Crystal record: Sr3PBi (Pmm2)

Sr3PBi was built from Ca3PBi (Pmm2; itself a randomly generated crystal) by replacing Ca by Sr.

The geometry is from PBEsol (GPAW, 550 eV cutoff) under symmetry constraints. Single-point runs followed with r2SCAN (VASP). Values from the machine-learned potential PET-MAD-S 1.6 and PBE (VASP) follow a separate relaxation.

Computing times, on virtual CPUs of a shared server
Method | k-points | One run
PBEsol (GPAW) | 9×7×6 | 2.9 min on 8 CPUs
PBE (VASP) | 9×7×6 | not given
r2SCAN (VASP) | 9×7×6 | not given
PET-MAD-S 1.6 | n/a | under 1 s on 1 CPU
One run is the wall time to compute the 5-atom cell from scratch, at fixed geometry with those k-points, plus any analysis of its bands, orbitals and charges, which differs between methods.

A machine-learned potential finds that this structure, once disturbed, distorts and gains at least 166 meV per atom. The density of states is a broadened average over interpolated bands, and can be 20% or more from the value at the Fermi level itself. The formation energy's elemental references include orthorhombic P.

The crystal is orthorhombic (Pmm2). Its primitive cell in extended XYZ format, in Å:
5
Lattice="4.7444 0 0 0 5.6958 0 0 0 7.4842" pbc="T T T"
P 0 2.848 2.6
Sr 0 0 1.636
Sr 2.372 2.848 4.518
Sr 2.372 2.848 0.726
Bi 2.372 0 6.566

At 0 K, local-orbital PBE in the program CP2K finds almost no stiffness against one strain.

Method | Formation energy (eV/atom) | Volume per atom (Å³) | Density of states at E_F (states/eV per atom) | Highest phonon at Γ (cm⁻¹)
PBEsol | −0.798 | 40.45 | 0.18 | n/a
PET-MAD-S 1.6 | −1.003 | 41.06 | n/a | 223
r2SCAN | n/a | n/a | 0.09 | n/a
PBE | −0.811 | 42.29 | 0.14 | n/a

It has no band gap in PBEsol, and the states at the Fermi level are mainly Bi p and Sr d.